Relaxed structures from a DFT study of the C vacancy at the Si core of the basal 90° Shockley partial in SiC (P63mc)

They can include metastable forms and reference structures, such as a clean host or a free molecule. Learned potentials proposed many of the starting structures, and made any amorphous part.

The defect in the dipole's cell (C447Si448), relaxed in r2SCAN:
895
Lattice="19.5527 -20.1928 -1.5565 17.7566 20.1928 1.5522 0 0 12.3107" pbc="T T T"
Si 8.976 -2.383 -0.185
C 8.891 -5.502 -0.063
C 17.577 -17.967 -0.014
Si 19.369 -17.345 -0.01
C 19.453 -15.452 -0.012
Si 15.931 -14.799 -0.014
Si 21.241 -14.818 -0.009
C 15.958 -12.91 -0.017
C 21.285 -12.909 -0.007
Si 14.197 -12.277 -0.015
Si 19.509 -12.291 -0.012
Si 24.848 -12.303 -0.015
C 14.201 -10.404 -0.016
C 19.534 -10.4 -0.005
C 24.87 -10.391 -0.005
Si 12.427 -9.791 -0.016
Si 17.749 -9.771 -0.008
Si 28.441 -9.756 -0.018
Si 23.093 -9.749 0.028
C 12.414 -7.917 -0.019
C 17.728 -7.879 -0.009
C 23.085 -7.843 -0.005
C 28.451 -7.827 -0.01
Si 8.884 -7.351 -0.035
Si 14.175 -7.285 -0.012
Si 19.498 -7.249 -0.007
Si 24.866 -7.191 -0.007
Si 30.243 -7.203 -0.017
C 14.134 -5.409 -0.009
C 19.443 -5.359 -0.006
C 24.834 -5.281 -0.003
C 30.267 -5.286 -0.021
Si 10.646 -4.886 -0.02
Si 5.411 -4.81 -0.021
Si 15.88 -4.754 -0.006
Si 21.206 -4.707 -0.009
Si 32.087 -4.688 -0.012
Si 26.624 -4.613 0.032
C 10.654 -3.055 -0.01
C 5.493 -2.923 -0.019
C 15.777 -2.863 0.001
C 21.088 -2.812 -0.012
C 32.167 -2.783 -0.017
Si 13.991 -2.257 0.003
Si 3.792 -2.236 0.01
Si 19.267 -2.205 -0.004
Si 24.643 -2.113 0.012
Si 30.379 -2.106 -0.029
C 13.784 -0.369 0.027
C 19.054 -0.319 -0.002
C 36.012 -0.305 -0.006
C 26.566 -2.68 0.092
C 4.056 -0.344 0.071
Si 5.931 0.249 0.122
Si 11.99 0.229 0.071
Si 27.167 0.539 0.371
Si 9.405 0.208 1.201
C 8.073 -3.024 1.362
Si 25.077 0.536 1.404
C 8.963 2.1 1.413
C 20.229 -17.983 1.532
C 22.116 -15.471 1.527
C 16.795 -15.441 1.524
Si 18.57 -14.821 1.52
Si 23.912 -14.84 1.523
C 13.319 -12.884 1.526
C 18.595 -12.931 1.508
C 23.945 -12.928 1.527
Si 16.84 -12.288 1.519
Si 22.172 -12.289 1.549
C 11.546 -10.411 1.525
C 16.85 -10.405 1.521
C 27.554 -10.401 1.521
Si 9.771 -9.807 1.523
Si 15.079 -9.78 1.524
Si 20.418 -9.772 1.549
Si 25.78 -9.739 1.522
C 9.765 -7.942 1.511
C 15.067 -7.897 1.526
C 20.406 -7.874 1.53
C 25.779 -7.819 1.528
Si 11.531 -7.325 1.525
Si 16.832 -7.265 1.531
Si 22.179 -7.217 1.528
Si 27.563 -7.179 1.533
C 6.258 -5.454 1.515
C 11.511 -5.464 1.528
C 16.778 -5.38 1.534
C 22.123 -5.325 1.53
C 27.566 -5.26 1.547
Si 8.031 -4.874 1.457
Si 13.245 -4.789 1.529
Si 18.535 -4.744 1.538
Si 23.897 -4.669 1.534
Si 29.392 -4.651 1.532
C 2.891 -2.87 1.541
C 13.169 -2.898 1.541
C 18.417 -2.846 1.537
C 23.777 -2.777 1.536
C 29.459 -2.755 1.533
Si 6.374 -2.353 1.526
Si 11.398 -2.311 1.526
Si 16.613 -2.224 1.542
Si 21.939 -2.176 1.533
Si 33.121 -2.173 1.527
C 21.691 -0.294 1.531
C 33.361 -0.281 1.5
Si 19.892 0.324 1.541
Si 35.162 0.334 1.524
Si 29.926 0.396 1.523
C 3.351 2.196 1.549
C 14.38 2.176 1.55
C 19.722 2.217 1.542
Si 5.177 2.804 1.545
Si 10.749 2.76 1.515
Si 16.152 2.819 1.546
Si 21.466 2.864 1.54
Si 31.853 2.892 1.543
C 5.243 4.706 1.537
C 10.683 4.663 1.532
C 16.066 4.71 1.542
C 21.393 4.748 1.545
C 31.914 4.777 1.542
Si 7.051 5.315 1.51
Si 12.466 5.316 1.54
Si 17.836 5.353 1.543
Si 28.42 5.458 1.548
C 7.073 7.237 1.529
C 12.441 7.227 1.541
C 17.797 7.249 1.543
C 23.116 7.283 1.547
C 28.42 7.322 1.542
Si 10.652 7.857 1.539
Si 16.013 7.869 1.543
Si 21.34 7.887 1.544
Si 26.647 7.917 1.548
C 10.664 9.775 1.54
C 16.01 9.764 1.544
C 21.329 9.765 1.542
C 26.641 9.777 1.538
Si 14.234 10.402 1.544
Si 19.559 10.396 1.543
Si 24.866 10.384 1.54
C 14.257 12.309 1.547
C 19.574 12.287 1.544
C 24.867 12.252 1.535
Si 16.045 12.929 1.546
Si 21.349 12.9 1.542
C 16.1 14.823 1.549
C 21.392 14.782 1.543
Si 17.896 15.449 1.549
C 22.208 -10.384 1.642
Si 27.665 -2.088 1.607
C 11.155 -0.42 1.592
C 1.346 -0.318 1.55
C 16.392 -0.337 1.558
Si 3.152 0.304 1.567
Si 14.57 0.282 1.583
C 30.079 2.288 1.558
C 24.907 2.387 1.552
Si 26.658 2.993 1.602
C 26.66 4.848 1.573
Si 23.143 5.404 1.551
C 18.008 17.345 1.555
Si 16.259 17.993 1.552
C 28.156 -0.236 1.736
C 6.745 -0.516 1.76
C 8.277 -0.523 2.472
Si 8.809 -2.354 2.906
C 21.228 -12.962 3.033
Si 19.47 -12.32 3.041
C 19.483 -10.434 3.041
Si 8.883 -7.339 3.045
C 8.88 -5.478 3.019
Si 10.62 -4.831 3.049
Si 24.685 -2.115 3.045
C 24.409 -0.234 3.002
C 30.819 -0.248 3.014
Si 22.552 0.359 3.05
Si 7.936 2.727 2.974
C 7.946 4.65 3.03
C 17.567 -17.972 3.065
Si 19.357 -17.351 3.068
C 19.434 -15.463 3.064
Si 15.941 -14.788 3.065
Si 21.22 -14.845 3.058
C 15.966 -12.904 3.064
Si 14.2 -12.28 3.067
Si 24.831 -12.283 3.066
C 14.202 -10.407 3.065
C 24.921 -10.379 3.068
Si 12.429 -9.796 3.063
Si 17.726 -9.779 3.066
Si 28.451 -9.753 3.061
C 12.419 -7.927 3.059
C 17.73 -7.889 3.071
C 23.113 -7.783 3.061
C 28.454 -7.823 3.073
Si 14.176 -7.287 3.063
Si 19.516 -7.29 3.08
Si 24.89 -7.168 3.066
Si 30.245 -7.201 3.075
C 14.136 -5.41 3.064
C 19.448 -5.384 3.08
C 24.848 -5.268 3.07
C 30.271 -5.285 3.084
Si 5.411 -4.816 3.065
Si 15.878 -4.753 3.071
Si 21.203 -4.711 3.071
Si 32.094 -4.695 3.074
Si 26.635 -4.607 3.076
C 5.498 -2.937 3.073
C 10.576 -2.936 3.056
C 15.773 -2.86 3.078
C 21.08 -2.819 3.07
C 32.187 -2.801 3.078
C 26.578 -2.678 3.079
Si 13.982 -2.251 3.085
Si 3.787 -2.245 3.08
Si 19.265 -2.206 3.075
Si 30.417 -2.11 3.07
C 13.699 -0.368 3.14
C 3.973 -0.347 3.11
C 19.045 -0.321 3.073
C 36.001 -0.304 3.075
Si 5.764 0.248 3.148
Si 0.504 0.319 3.092
Si 17.246 0.307 3.086
Si 32.563 0.359 3.051
C 6.062 2.143 3.071
C 11.659 2.121 3.086
C 17.068 2.201 3.082
C 22.351 2.246 3.082
C 32.705 2.252 3.076
C 27.523 2.378 3.148
Si 2.484 2.829 3.09
Si 13.451 2.781 3.09
Si 18.822 2.841 3.079
Si 24.067 2.93 3.101
Si 34.479 2.865 3.075
Si 29.273 2.999 3.092
C 13.375 4.68 3.081
C 18.739 4.728 3.081
C 24.026 4.801 3.101
C 29.294 4.851 3.082
Si 9.753 5.283 3.067
Si 15.155 5.334 3.082
Si 20.498 5.372 3.083
Si 25.778 5.446 3.107
Si 31.064 5.435 3.081
C 9.753 7.212 3.078
C 15.122 7.238 3.082
C 20.462 7.261 3.083
C 25.766 7.312 3.091
Si 7.971 7.871 3.074
Si 13.333 7.861 3.082
Si 18.682 7.877 3.082
Si 23.991 7.904 3.086
Si 29.305 7.918 3.081
C 13.337 9.767 3.082
C 18.674 9.764 3.082
C 23.982 9.771 3.08
Si 11.561 10.421 3.08
Si 16.901 10.398 3.083
Si 22.211 10.391 3.081
C 11.576 12.345 3.084
C 16.922 12.297 3.085
C 22.218 12.271 3.08
Si 18.703 12.918 3.084
Si 23.991 12.87 3.073
Si 13.373 12.952 3.084
C 18.757 14.808 3.087
C 13.417 14.852 3.085
Si 20.542 15.428 3.085
Si 15.227 15.467 3.087
C 15.332 17.365 3.088
Si 18.914 17.979 3.094
Si 23.19 -9.659 3.215
Si 11.82 0.22 3.187
Si 27.874 0.567 3.442
Si 8.339 0.218 4.293
C 8.059 -3.004 4.496
Si 29.968 0.54 4.472
C 8.792 2.087 4.503
C 20.225 -17.983 4.607
Si 22.03 -17.361 4.61
C 22.097 -15.466 4.603
C 16.792 -15.443 4.605
Si 18.57 -14.824 4.606
Si 23.874 -14.805 4.596
C 13.316 -12.891 4.606
C 18.605 -12.929 4.605
C 23.856 -12.84 4.597
Si 16.842 -12.291 4.606
Si 21.961 -12.256 4.601
C 11.547 -10.411 4.603
C 16.848 -10.409 4.606
C 27.573 -10.402 4.6
Si 20.412 -9.985 4.605
Si 9.771 -9.808 4.598
Si 15.078 -9.78 4.604
Si 25.813 -9.739 4.604
C 20.457 -7.972 4.607
C 9.766 -7.944 4.584
C 15.065 -7.896 4.604
C 25.782 -7.814 4.608
Si 11.529 -7.323 4.589
Si 16.831 -7.266 4.606
Si 22.192 -7.214 4.607
Si 27.562 -7.167 4.613
C 6.259 -5.46 4.597
C 11.509 -5.458 4.582
C 16.777 -5.381 4.609
C 22.128 -5.319 4.608
C 27.547 -5.233 4.626
Si 8.022 -4.865 4.556
Si 13.251 -4.8 4.603
Si 18.534 -4.744 4.61
Si 23.91 -4.66 4.607
Si 29.349 -4.599 4.609
C 2.894 -2.864 4.621
C 13.183 -2.92 4.613
C 18.415 -2.846 4.613
C 23.811 -2.761 4.599
C 29.343 -2.627 4.605
Si 11.417 -2.364 4.626
Si 6.378 -2.295 4.609
Si 16.614 -2.225 4.617
Si 21.949 -2.174 4.603
Si 33.131 -2.175 4.609
C 1.36 -0.318 4.641
C 16.406 -0.337 4.624
C 21.692 -0.294 4.58
C 33.36 -0.284 4.606
Si 14.595 0.284 4.64
Si 19.89 0.324 4.602
Si 35.158 0.332 4.617
Si 25.117 0.39 4.6
C 3.363 2.191 4.635
C 14.396 2.178 4.623
C 19.717 2.217 4.617
C 24.954 2.287 4.633
C 30.136 2.39 4.621
Si 10.681 2.687 4.599
Si 5.192 2.798 4.633
Si 16.16 2.822 4.621
Si 21.459 2.864 4.618
Si 31.886 2.934 4.617
C 10.651 4.622 4.611
C 5.239 4.713 4.625
C 16.07 4.712 4.62
C 21.39 4.75 4.621
C 26.658 4.834 4.649
C 31.932 4.806 4.618
Si 7.052 5.308 4.592
Si 12.45 5.296 4.616
Si 17.839 5.355 4.62
Si 23.137 5.417 4.627
Si 28.421 5.447 4.631
C 7.062 7.236 4.613
C 12.435 7.216 4.618
C 17.799 7.25 4.621
C 23.112 7.291 4.624
C 28.421 7.316 4.623
Si 10.653 7.857 4.615
Si 16.014 7.869 4.62
Si 21.338 7.89 4.622
Si 26.648 7.915 4.626
C 10.67 9.776 4.617
C 16.01 9.764 4.621
C 21.327 9.767 4.62
C 26.642 9.775 4.616
Si 14.234 10.405 4.621
Si 19.558 10.396 4.621
Si 24.868 10.386 4.617
C 14.256 12.312 4.623
C 19.573 12.286 4.622
C 24.868 12.256 4.612
Si 16.045 12.93 4.623
Si 21.348 12.899 4.62
C 16.1 14.825 4.625
C 21.391 14.78 4.621
Si 17.895 15.451 4.626
C 18.007 17.349 4.632
Si 16.256 17.993 4.629
Si 27.385 -2.056 4.674
C 6.594 -0.397 4.688
Si 3.179 0.3 4.667
Si 26.665 2.974 4.676
C 11.025 -0.534 4.835
C 26.893 -0.228 4.799
C 9.483 -0.552 5.512
Si 23.19 -9.656 5.995
Si 8.976 -2.384 5.97
C 17.572 -17.972 6.141
Si 19.361 -17.352 6.147
C 19.437 -15.464 6.147
Si 15.93 -14.801 6.145
C 15.96 -12.911 6.146
Si 14.198 -12.278 6.144
Si 24.829 -12.281 6.128
C 14.199 -10.405 6.144
C 24.919 -10.378 6.138
Si 12.426 -9.792 6.142
Si 17.727 -9.778 6.144
Si 28.451 -9.754 6.143
C 12.413 -7.918 6.136
C 17.731 -7.888 6.141
C 28.454 -7.824 6.148
Si 8.884 -7.352 6.12
Si 14.174 -7.286 6.143
Si 19.517 -7.289 6.134
Si 24.889 -7.166 6.15
Si 30.245 -7.201 6.14
C 8.891 -5.502 6.092
C 14.133 -5.409 6.146
C 19.45 -5.382 6.138
C 30.269 -5.285 6.135
Si 10.646 -4.886 6.136
Si 5.411 -4.81 6.134
Si 15.879 -4.755 6.148
Si 21.205 -4.709 6.146
Si 32.088 -4.688 6.144
C 10.654 -3.055 6.146
C 5.492 -2.923 6.136
C 21.086 -2.814 6.145
C 32.167 -2.783 6.139
Si 19.267 -2.204 6.149
Si 30.379 -2.106 6.127
C 24.233 -0.258 6.104
C 36.011 -0.307 6.149
C 30.642 -0.215 6.079
Si 22.488 0.35 6.13
Si 32.495 0.369 6.124
C 11.687 2.122 6.142
Si 7.948 2.731 6.09
C 7.951 4.654 6.125
Si 9.755 5.287 6.144
Si 7.977 7.872 6.146
Si 21.222 -14.845 6.151
C 21.231 -12.961 6.172
Si 19.471 -12.32 6.167
C 19.484 -10.434 6.169
C 23.113 -7.78 6.153
C 24.846 -5.264 6.152
Si 26.632 -4.604 6.187
C 15.776 -2.863 6.156
C 26.57 -2.674 6.248
Si 13.991 -2.257 6.158
Si 3.792 -2.236 6.166
Si 24.644 -2.111 6.168
C 13.785 -0.369 6.182
C 4.055 -0.343 6.226
C 19.054 -0.318 6.153
Si 11.991 0.229 6.226
Si 0.498 0.319 6.167
Si 17.241 0.306 6.166
C 6.094 2.151 6.183
C 17.066 2.2 6.163
C 22.343 2.245 6.152
C 32.692 2.253 6.155
C 27.51 2.356 6.228
Si 13.464 2.793 6.153
Si 18.823 2.838 6.159
Si 24.062 2.934 6.155
Si 29.264 2.947 6.176
Si 34.474 2.861 6.158
C 13.38 4.687 6.156
C 18.739 4.726 6.16
C 24.024 4.803 6.159
C 29.287 4.819 6.168
Si 15.159 5.337 6.157
Si 20.498 5.371 6.161
Si 25.778 5.443 6.181
Si 31.057 5.423 6.159
C 9.757 7.214 6.152
C 15.124 7.239 6.158
C 20.462 7.261 6.161
C 25.766 7.31 6.167
Si 13.335 7.859 6.156
Si 18.682 7.877 6.16
Si 23.991 7.904 6.163
Si 29.305 7.92 6.159
C 13.339 9.765 6.158
C 18.673 9.764 6.16
C 23.983 9.771 6.157
Si 11.564 10.417 6.159
Si 16.901 10.398 6.161
Si 22.211 10.391 6.159
C 11.582 12.334 6.163
C 16.922 12.297 6.162
C 22.218 12.27 6.158
Si 13.376 12.949 6.164
Si 18.703 12.918 6.162
Si 23.992 12.867 6.153
C 13.423 14.849 6.167
C 18.757 14.809 6.164
Si 20.542 15.431 6.163
Si 15.23 15.466 6.166
C 15.338 17.363 6.169
Si 18.915 17.979 6.174
Si 5.93 0.251 6.278
Si 27.168 0.54 6.527
Si 9.405 0.208 7.356
C 8.073 -3.024 7.518
C 22.208 -10.383 7.567
Si 8.031 -4.874 7.612
Si 25.077 0.537 7.56
C 8.964 2.1 7.567
C 20.229 -17.983 7.688
C 22.116 -15.47 7.686
C 16.795 -15.441 7.684
Si 18.57 -14.821 7.688
Si 23.912 -14.84 7.675
C 13.319 -12.884 7.684
C 18.596 -12.931 7.699
C 23.946 -12.927 7.671
Si 16.84 -12.288 7.688
Si 22.172 -12.288 7.655
C 11.546 -10.411 7.682
C 16.85 -10.405 7.686
C 27.554 -10.401 7.68
Si 9.771 -9.807 7.679
Si 15.079 -9.78 7.684
Si 20.418 -9.771 7.662
Si 25.78 -9.739 7.684
C 9.765 -7.942 7.666
C 15.067 -7.897 7.679
C 20.406 -7.873 7.684
C 25.779 -7.819 7.687
Si 11.531 -7.325 7.681
Si 16.832 -7.265 7.681
Si 22.179 -7.216 7.687
Si 27.563 -7.179 7.692
C 6.258 -5.454 7.671
C 11.511 -5.464 7.684
C 16.778 -5.38 7.685
C 22.123 -5.324 7.689
C 27.566 -5.26 7.703
Si 13.245 -4.789 7.684
Si 18.535 -4.744 7.681
Si 23.898 -4.669 7.689
Si 29.392 -4.651 7.689
C 2.891 -2.87 7.696
C 13.169 -2.898 7.697
C 18.417 -2.846 7.687
C 23.777 -2.777 7.692
C 29.459 -2.755 7.689
Si 6.374 -2.354 7.681
Si 11.398 -2.311 7.681
Si 16.613 -2.224 7.696
Si 21.939 -2.176 7.689
Si 33.12 -2.174 7.682
C 11.155 -0.42 7.747
C 1.345 -0.318 7.706
C 16.392 -0.337 7.713
C 21.691 -0.294 7.686
C 33.36 -0.283 7.656
Si 3.151 0.305 7.722
Si 14.57 0.282 7.738
Si 19.892 0.324 7.696
Si 35.16 0.332 7.679
Si 29.925 0.395 7.68
C 3.349 2.197 7.705
C 14.38 2.176 7.705
C 19.722 2.217 7.697
C 30.078 2.288 7.714
C 24.907 2.388 7.707
Si 5.173 2.812 7.694
Si 10.75 2.76 7.67
Si 16.152 2.819 7.701
Si 21.466 2.864 7.695
Si 31.853 2.891 7.699
C 5.231 4.723 7.68
C 10.684 4.662 7.686
C 16.066 4.71 7.698
C 21.393 4.748 7.7
C 26.66 4.848 7.729
C 31.913 4.777 7.698
Si 7.045 5.321 7.659
Si 12.467 5.316 7.695
Si 17.836 5.353 7.698
Si 23.143 5.404 7.706
Si 28.421 5.458 7.703
C 7.059 7.243 7.673
C 12.443 7.227 7.696
C 17.797 7.249 7.699
C 23.116 7.283 7.702
C 28.421 7.322 7.698
Si 10.655 7.857 7.693
Si 16.013 7.869 7.699
Si 21.34 7.887 7.7
Si 26.647 7.916 7.703
C 10.67 9.775 7.699
C 16.01 9.764 7.7
C 21.329 9.765 7.698
C 26.642 9.777 7.694
Si 14.234 10.402 7.7
Si 19.559 10.396 7.699
Si 24.866 10.384 7.695
C 14.256 12.309 7.702
C 19.574 12.287 7.7
C 24.867 12.252 7.69
Si 16.045 12.929 7.702
Si 21.349 12.9 7.697
C 16.1 14.823 7.705
C 21.392 14.782 7.698
Si 17.896 15.449 7.705
C 18.008 17.345 7.71
Si 16.259 17.992 7.707
Si 27.665 -2.088 7.764
Si 26.659 2.993 7.758
C 6.745 -0.517 7.913
C 28.156 -0.236 7.893
C 8.278 -0.523 8.626
Si 8.81 -2.354 9.061
Si 7.936 2.727 9.125
C 17.573 -17.967 9.221
Si 19.365 -17.344 9.225
C 19.45 -15.451 9.223
Si 15.941 -14.786 9.224
Si 21.239 -14.817 9.218
C 15.965 -12.902 9.227
C 21.284 -12.908 9.213
Si 14.2 -12.279 9.225
Si 19.508 -12.291 9.221
Si 24.85 -12.305 9.209
C 14.203 -10.407 9.224
C 19.533 -10.4 9.215
C 24.872 -10.392 9.211
Si 12.429 -9.795 9.22
Si 17.748 -9.773 9.218
Si 28.441 -9.755 9.223
Si 23.094 -9.749 9.181
C 12.42 -7.927 9.214
C 17.727 -7.88 9.221
C 23.085 -7.843 9.219
C 28.451 -7.826 9.231
Si 8.883 -7.338 9.2
Si 14.177 -7.287 9.218
Si 19.497 -7.25 9.221
Si 24.867 -7.193 9.223
Si 30.243 -7.203 9.232
C 8.88 -5.478 9.175
C 14.137 -5.409 9.219
C 19.441 -5.36 9.225
C 24.837 -5.284 9.225
C 30.269 -5.286 9.24
Si 5.411 -4.815 9.22
Si 10.62 -4.831 9.204
Si 15.879 -4.753 9.225
Si 21.204 -4.709 9.227
Si 32.093 -4.696 9.23
Si 26.628 -4.616 9.231
C 5.498 -2.937 9.228
C 10.576 -2.936 9.211
C 15.773 -2.859 9.233
C 21.082 -2.817 9.227
C 32.186 -2.802 9.234
C 26.574 -2.684 9.234
Si 13.982 -2.251 9.24
Si 3.787 -2.245 9.235
Si 19.264 -2.206 9.229
Si 24.684 -2.116 9.201
Si 30.416 -2.11 9.226
C 19.044 -0.321 9.228
C 36.001 -0.304 9.23
C 24.409 -0.235 9.157
C 30.819 -0.249 9.17
Si 0.504 0.319 9.249
Si 17.246 0.307 9.241
Si 22.552 0.36 9.205
Si 32.563 0.359 9.207
C 6.062 2.143 9.218
C 11.659 2.121 9.241
C 17.068 2.201 9.237
C 22.351 2.246 9.237
C 32.705 2.252 9.232
Si 2.484 2.829 9.249
Si 13.451 2.781 9.245
Si 18.822 2.84 9.234
Si 34.479 2.865 9.232
Si 29.272 2.999 9.248
C 7.946 4.65 9.177
C 13.375 4.681 9.236
C 18.739 4.728 9.236
C 29.294 4.851 9.238
Si 9.753 5.283 9.218
Si 15.155 5.334 9.238
Si 20.498 5.372 9.238
Si 31.064 5.434 9.237
C 9.752 7.212 9.228
C 15.122 7.237 9.238
C 20.462 7.261 9.238
C 25.766 7.312 9.246
Si 7.971 7.871 9.22
Si 13.333 7.861 9.237
Si 18.682 7.877 9.237
Si 23.991 7.904 9.241
Si 29.305 7.918 9.238
C 13.337 9.767 9.24
C 18.674 9.764 9.237
C 23.982 9.771 9.235
Si 11.561 10.421 9.239
Si 16.901 10.398 9.238
Si 22.211 10.391 9.236
C 11.576 12.345 9.242
C 16.922 12.297 9.24
C 22.218 12.271 9.235
Si 18.703 12.918 9.239
Si 23.991 12.87 9.229
Si 13.373 12.952 9.24
C 18.757 14.808 9.242
C 13.417 14.852 9.241
Si 20.542 15.428 9.24
Si 15.227 15.467 9.243
C 15.331 17.365 9.244
Si 18.914 17.979 9.25
C 13.7 -0.368 9.295
C 3.973 -0.347 9.265
Si 5.764 0.248 9.299
Si 11.82 0.22 9.342
C 27.522 2.378 9.304
Si 24.067 2.93 9.257
C 24.026 4.801 9.256
Si 25.778 5.446 9.262
Si 27.874 0.566 9.599
Si 8.339 0.218 10.448
Si 29.968 0.54 10.628
C 9.767 -7.944 10.739
Si 11.53 -7.323 10.744
C 11.51 -5.458 10.737
Si 8.022 -4.865 10.711
C 8.059 -3.003 10.651
C 21.692 -0.293 10.736
C 8.791 2.087 10.656
Si 7.058 5.301 10.742
C 20.229 -17.98 10.762
Si 22.034 -17.355 10.765
C 22.114 -15.457 10.758
C 16.8 -15.437 10.761
Si 18.58 -14.812 10.762
Si 23.915 -14.841 10.752
C 13.313 -12.891 10.762
C 18.621 -12.915 10.76
C 23.952 -12.93 10.752
Si 16.853 -12.285 10.761
Si 22.178 -12.289 10.757
C 11.546 -10.41 10.758
C 16.866 -10.402 10.761
C 22.2 -10.389 10.76
C 27.539 -10.404 10.755
Si 9.771 -9.807 10.754
Si 15.087 -9.778 10.76
Si 20.415 -9.765 10.761
Si 25.759 -9.747 10.759
C 15.067 -7.894 10.759
C 20.4 -7.865 10.762
C 25.766 -7.824 10.763
Si 16.83 -7.263 10.761
Si 22.177 -7.228 10.763
Si 27.551 -7.174 10.769
C 6.259 -5.46 10.752
C 16.777 -5.378 10.764
C 22.131 -5.328 10.764
C 27.54 -5.24 10.781
Si 13.252 -4.8 10.758
Si 18.531 -4.734 10.765
Si 23.907 -4.666 10.762
Si 29.344 -4.602 10.765
C 2.894 -2.864 10.776
C 13.184 -2.92 10.768
C 18.414 -2.84 10.768
C 23.811 -2.764 10.755
C 29.34 -2.629 10.761
Si 11.417 -2.364 10.781
Si 6.378 -2.294 10.763
Si 16.613 -2.223 10.772
Si 21.951 -2.172 10.759
Si 33.131 -2.175 10.764
Si 27.381 -2.061 10.83
C 6.593 -0.396 10.842
C 1.361 -0.318 10.796
C 16.405 -0.336 10.779
C 33.362 -0.283 10.762
Si 3.18 0.299 10.823
Si 14.595 0.284 10.796
Si 19.89 0.323 10.757
Si 35.16 0.335 10.772
Si 25.117 0.389 10.756
C 3.365 2.19 10.791
C 14.396 2.178 10.778
C 19.717 2.216 10.772
C 24.954 2.286 10.788
C 30.136 2.39 10.777
Si 10.68 2.687 10.753
Si 5.197 2.79 10.782
Si 16.159 2.822 10.776
Si 21.459 2.863 10.773
Si 31.887 2.934 10.773
Si 26.664 2.974 10.831
C 10.65 4.622 10.765
C 5.25 4.696 10.769
C 16.07 4.712 10.775
C 21.39 4.749 10.776
C 26.657 4.834 10.804
C 31.933 4.806 10.775
Si 12.449 5.296 10.771
Si 17.838 5.354 10.776
Si 23.137 5.416 10.783
Si 28.42 5.448 10.786
C 7.076 7.229 10.757
C 12.433 7.216 10.773
C 17.799 7.25 10.776
C 23.112 7.291 10.779
C 28.42 7.316 10.778
Si 10.65 7.857 10.769
Si 16.014 7.869 10.776
Si 21.338 7.89 10.777
Si 26.647 7.915 10.781
C 10.663 9.775 10.776
C 16.01 9.764 10.777
C 21.327 9.767 10.775
C 26.641 9.775 10.771
Si 14.235 10.404 10.777
Si 19.558 10.396 10.776
Si 24.867 10.386 10.772
C 14.257 12.312 10.779
C 19.573 12.286 10.778
C 24.868 12.256 10.767
Si 16.045 12.93 10.779
Si 21.348 12.899 10.775
C 16.1 14.824 10.781
C 21.391 14.78 10.777
Si 17.896 15.451 10.782
C 18.007 17.349 10.788
Si 16.256 17.993 10.785
C 11.025 -0.534 10.991
C 26.892 -0.23 10.954
C 9.483 -0.551 11.667
C 30.643 -0.215 12.234
Si 7.949 2.729 12.246
C 24.232 -0.259 12.259
Si 0.5 0.321 12.322
Si 17.24 0.306 12.322
Si 22.488 0.35 12.285
Si 32.497 0.37 12.279
C 6.095 2.147 12.339
C 11.686 2.122 12.297
C 17.066 2.2 12.318
C 22.342 2.245 12.308
C 32.696 2.255 12.31
Si 13.463 2.794 12.308
Si 18.822 2.838 12.314
Si 24.062 2.934 12.31
Si 29.263 2.947 12.331
Si 34.478 2.865 12.313
C 7.953 4.651 12.281
C 13.379 4.688 12.311
C 18.738 4.726 12.315
C 24.024 4.803 12.314
C 29.287 4.819 12.324
Si 9.755 5.286 12.3
Si 15.158 5.337 12.312
Si 20.498 5.371 12.316
Si 25.778 5.443 12.336
Si 31.056 5.423 12.315
C 9.755 7.215 12.308
C 15.123 7.239 12.314
C 20.462 7.261 12.316
C 25.766 7.31 12.322
Si 7.974 7.869 12.302
Si 13.333 7.859 12.311
Si 18.682 7.877 12.316
Si 23.991 7.904 12.318
Si 29.303 7.92 12.315
C 13.338 9.765 12.314
C 18.674 9.764 12.315
C 23.982 9.771 12.312
Si 11.562 10.416 12.314
Si 16.901 10.398 12.316
Si 22.211 10.391 12.314
C 11.582 12.334 12.319
C 16.922 12.297 12.318
C 22.218 12.271 12.313
Si 13.375 12.949 12.32
Si 18.703 12.918 12.317
Si 23.992 12.867 12.308
C 13.423 14.848 12.323
C 18.757 14.809 12.319
Si 20.542 15.431 12.318
Si 15.23 15.466 12.321
C 15.338 17.363 12.325
Si 18.916 17.98 12.33
C 27.51 2.356 12.383
